Relaxed structures: Fm-3m Cu(100) on P4/mmm MnPd(001)

5 cells of Cu(100) on 2 of MnPd(001), with [031] along [010]; the film is strained by +0.7% and +0.7% in the plane and −1.0% along its normal. The learned potential PET-MAD placed the film on the substrate, for up to three pairs of terminations. DFT then relaxed up to 6 Å on each side of the interface, with the rest of the substrate held and the rest of the film rigid, and the same atoms of each slab alone.

The interface (Cu35Mn16Pd16), relaxed in r2SCAN+rVV10:
67
Lattice="4.0187 4.0187 0 -4.0187 4.0187 0 0 0 38.4" pbc="T T F"
Pd 0 2.009 6.681
Pd -2.009 4.019 6.681
Pd 2.009 4.019 6.681
Pd 0 6.028 6.681
Mn 0 0 8.48
Mn -2.009 2.009 8.48
Mn 2.009 2.009 8.48
Mn 0 4.019 8.48
Pd 0 2.009 10.28
Pd -2.009 4.019 10.28
Pd 2.009 4.019 10.28
Pd 0 6.028 10.28
Mn 0 0 12.08
Mn -2.009 2.009 12.08
Mn 2.009 2.009 12.08
Mn 0 4.019 12.08
Pd 0 2.009 13.88
Pd -2.009 4.019 13.88
Pd 2.009 4.019 13.88
Pd 0 6.028 13.88
Mn 2.009 2.012 15.669
Mn 0.002 4.018 15.679
Mn 4.016 4.019 15.664
Mn 2.009 6.026 15.669
Pd -0.001 1.999 17.483
Pd -2.02 4.02 17.48
Pd 2.02 4.018 17.485
Pd 0.001 6.039 17.482
Mn -2.008 2.013 19.246
Mn -0.003 4.021 19.245
Mn -2.011 6.025 19.246
Mn -4.016 4.016 19.363
Cu -0.702 1.655 21.36
Cu 2.36 3.312 21.361
Cu -2.359 4.717 21.36
Cu 0.703 6.374 21.36
Cu 0 4.014 21.627
Cu 0.845 2.37 23.177
Cu -1.645 3.17 23.177
Cu 1.645 4.86 23.176
Cu -0.844 5.659 23.176
Cu 0.001 8.033 23.15
Cu -0.789 1.607 24.935
Cu 2.409 3.225 24.934
Cu 0 4.015 24.894
Cu -2.408 4.804 24.935
Cu 0.79 6.423 24.935
Cu 0.804 2.407 26.686
Cu -1.607 3.211 26.686
Cu 1.608 4.819 26.686
Cu -0.803 5.622 26.686
Cu 0 8.033 26.686
Cu -0.803 1.604 28.421
Cu 2.412 3.211 28.421
Cu 0 4.015 28.421
Cu -2.411 4.819 28.421
Cu 0.804 6.426 28.421
Cu 0.802 2.405 30.183
Cu -1.609 3.209 30.183
Cu 1.606 4.816 30.183
Cu -0.805 5.62 30.183
Cu -0.001 8.031 30.183
Cu -0.804 1.601 31.883
Cu 2.411 3.208 31.883
Cu -0.001 4.012 31.883
Cu -2.412 4.816 31.883
Cu 0.803 6.423 31.883

The strained slab of Fm-3m Cu(100) alone (Cu35), relaxed in r2SCAN+rVV10:
35
Lattice="4.0187 4.0187 0 -4.0187 4.0187 0 0 0 24" pbc="T T F"
Cu -0.799 1.598 6.771
Cu 2.417 3.205 6.771
Cu 0.005 4.009 6.771
Cu -2.406 4.811 6.771
Cu 0.809 6.419 6.771
Cu 0.809 2.401 8.479
Cu -1.602 3.205 8.48
Cu 1.613 4.812 8.48
Cu -0.799 5.616 8.48
Cu 0.005 8.027 8.48
Cu -0.798 1.598 10.242
Cu 2.416 3.205 10.243
Cu 0.005 4.009 10.242
Cu -2.406 4.813 10.243
Cu 0.809 6.42 10.243
Cu 0.809 2.402 12.001
Cu -1.602 3.205 12.001
Cu 1.613 4.813 12.001
Cu -0.799 5.617 12.001
Cu 0.005 8.028 12.001
Cu -0.798 1.598 13.736
Cu 2.416 3.206 13.736
Cu 0.005 4.009 13.736
Cu -2.406 4.813 13.736
Cu 0.809 6.42 13.736
Cu 0.807 2.4 15.498
Cu -1.604 3.203 15.498
Cu 1.611 4.811 15.498
Cu -0.8 5.614 15.498
Cu 0.003 8.026 15.498
Cu -0.8 1.595 17.198
Cu 2.415 3.202 17.198
Cu 0.004 4.006 17.198
Cu -2.407 4.81 17.198
Cu 0.808 6.417 17.198

The interface (Cu35Mn16Pd16), relaxed in r2SCAN+rVV10:
67
Lattice="4.0187 4.0187 0 -4.0187 4.0187 0 0 0 38.4" pbc="T T F"
Mn 0 0 6.613
Mn -2.009 2.009 6.613
Mn 2.009 2.009 6.613
Mn 0 4.019 6.613
Pd 0 2.009 8.413
Pd -2.009 4.019 8.413
Pd 2.009 4.019 8.413
Pd 0 6.028 8.413
Mn 0 0 10.213
Mn -2.009 2.009 10.213
Mn 2.009 2.009 10.213
Mn 0 4.019 10.213
Pd 0 2.009 12.012
Pd -2.009 4.019 12.012
Pd 2.009 4.019 12.012
Pd 0 6.028 12.012
Mn 0 0 13.812
Mn -2.009 2.009 13.812
Mn 2.009 2.009 13.812
Mn 0 4.019 13.812
Pd 0 2.009 15.592
Pd -2.009 4.019 15.609
Pd 2.009 4.019 15.61
Pd 0 6.028 15.617
Mn -0.008 0.019 17.438
Mn -1.99 2.019 17.437
Mn 1.99 2 17.437
Mn 0.009 3.999 17.437
Pd -2.005 4.018 19.139
Pd 2.006 4.019 19.138
Pd -0.002 6.032 19.106
Pd 0.002 2.004 19.304
Cu 1.664 2.718 21.283
Cu -0.717 3.641 21.289
Cu -3.281 4.364 21.29
Cu 2.387 5.282 21.294
Cu 0.017 6.008 21.512
Cu 0.015 1.992 23.067
Cu -2.365 2.82 23.096
Cu 3.205 3.629 23.095
Cu 0.841 4.369 23.095
Cu -1.626 5.184 23.095
Cu 0.014 6.01 24.831
Cu 1.621 2.789 24.858
Cu -0.784 3.598 24.858
Cu -3.207 4.403 24.858
Cu 2.426 5.212 24.857
Cu 0.014 1.991 26.618
Cu -2.397 2.795 26.618
Cu 3.229 3.599 26.618
Cu 0.818 4.402 26.618
Cu -1.594 5.206 26.618
Cu 1.621 2.795 28.353
Cu -0.79 3.599 28.353
Cu -3.201 4.403 28.353
Cu 2.425 5.206 28.353
Cu 0.014 6.01 28.353
Cu 0.012 1.989 30.115
Cu -2.399 2.793 30.115
Cu 3.227 3.597 30.115
Cu 0.816 4.4 30.115
Cu -1.595 5.204 30.115
Cu 1.621 2.792 31.815
Cu -0.791 3.596 31.815
Cu -3.202 4.399 31.815
Cu 2.424 5.203 31.815
Cu 0.013 6.007 31.815
